Relaxed structures: amorphous Si oxynitride with 65% N

A learned potential made each cell by melting and quenching, and DFT then relaxed it at 0 K.

A cell of the glass, with its volume free (N38O21Si39), relaxed in r2SCAN+rVV10:
98
Lattice="10.4302 0 0 0 10.4302 0 0 0 10.4302" pbc="T T T"
Si 10.279 10.108 0.053
N 0.665 1.213 0.608
N 3.447 2.706 0.798
N 6.461 2.977 0.756
O 9.067 3.44 0.818
Si 2.485 1.169 0.87
N 1.091 3.977 1.031
N 5.189 6.922 1.046
N 2.862 8.175 1.015
Si 3.427 6.559 1.063
O 9.437 9.275 1.139
Si 10.398 2.719 1.318
Si 8.428 7.973 1.338
O 5.5 0.516 1.361
Si 2.542 3.855 1.929
Si 6.33 1.786 2.018
N 2.742 5.604 2.349
N 9.057 6.803 2.281
Si 5.625 7.955 2.303
N 7.075 8.737 2.29
N 2.559 0.255 2.397
Si 2.87 9.003 2.497
N 7.733 1.12 2.822
O 10.033 2.543 2.912
N 5.416 2.721 3.134
N 2.492 2.843 3.337
O 1.787 8.149 3.337
N 4.379 8.456 3.308
Si 7.781 9.889 3.385
Si 1.834 6.528 3.679
Si 2.223 1.141 3.831
Si 8.715 2.165 3.848
O 6.619 5.544 3.815
Si 9.413 7.347 3.778
N 9.337 9.274 3.79
Si 6.168 3.977 4.041
Si 4.032 2.739 4.181
O 0.314 6.423 4.247
N 7.647 3.299 4.63
O 1.211 0.186 4.69
O 6.874 9.991 4.782
N 3.572 1.255 4.891
N 2.955 6.448 4.916
Si 4.077 7.769 4.881
N 4.697 4.07 5.026
Si 10.08 10.218 4.983
N 9.482 1.4 5.179
N 8.32 7.222 5.158
Si 6.878 6.315 5.311
N 5.272 6.814 5.61
Si 4.085 5.491 5.743
N 3.523 8.967 5.893
N 1.422 3.103 6.146
Si 3.735 0.22 6.195
Si 7.726 3.748 6.305
O 9.74 9.328 6.344
Si 10.34 2.408 6.359
Si 6.709 10.059 6.374
N 7.12 5.312 6.646
Si 8.679 8.074 6.619
O 9.271 3.584 6.733
N 5.31 0.461 6.803
O 7.194 8.686 7.038
Si 1.979 4.07 7.302
N 3.309 5.128 7.282
Si 2.585 8.837 7.312
O 2.542 0.089 7.359
O 7.577 0.743 7.387
N 6.535 3.144 7.385
O 1.335 7.781 7.352
O 10.268 1.406 7.661
Si 6.038 1.633 7.821
N 9.234 7.296 8.005
Si 6.397 4.817 8.228
Si 8.893 1.076 8.394
N 5.488 6.463 8.679
Si 0.346 7.635 8.675
O 3.327 8.36 8.701
O 1.308 4.067 8.758
Si 4.051 5.505 8.846
N 4.982 4.144 9.196
N 5.334 1.448 9.328
O 8.239 2.226 9.253
N 7.802 4.851 9.298
Si 8.744 6.3 9.377
O 9.094 10.286 9.375
N 0.901 9.029 9.627
N 0.067 6.248 9.775
O 5.648 9.082 9.885
Si 6.039 7.451 9.952
Si 2.568 8.998 9.999
Si 1.244 5.041 10.095
N 2.862 5.771 10.072
N 3.266 0.085 10.259
Si 4.996 0.08 10.272
Si 4.943 2.888 10.278
Si 7.835 3.434 10.255
N 7.733 7.387 10.298
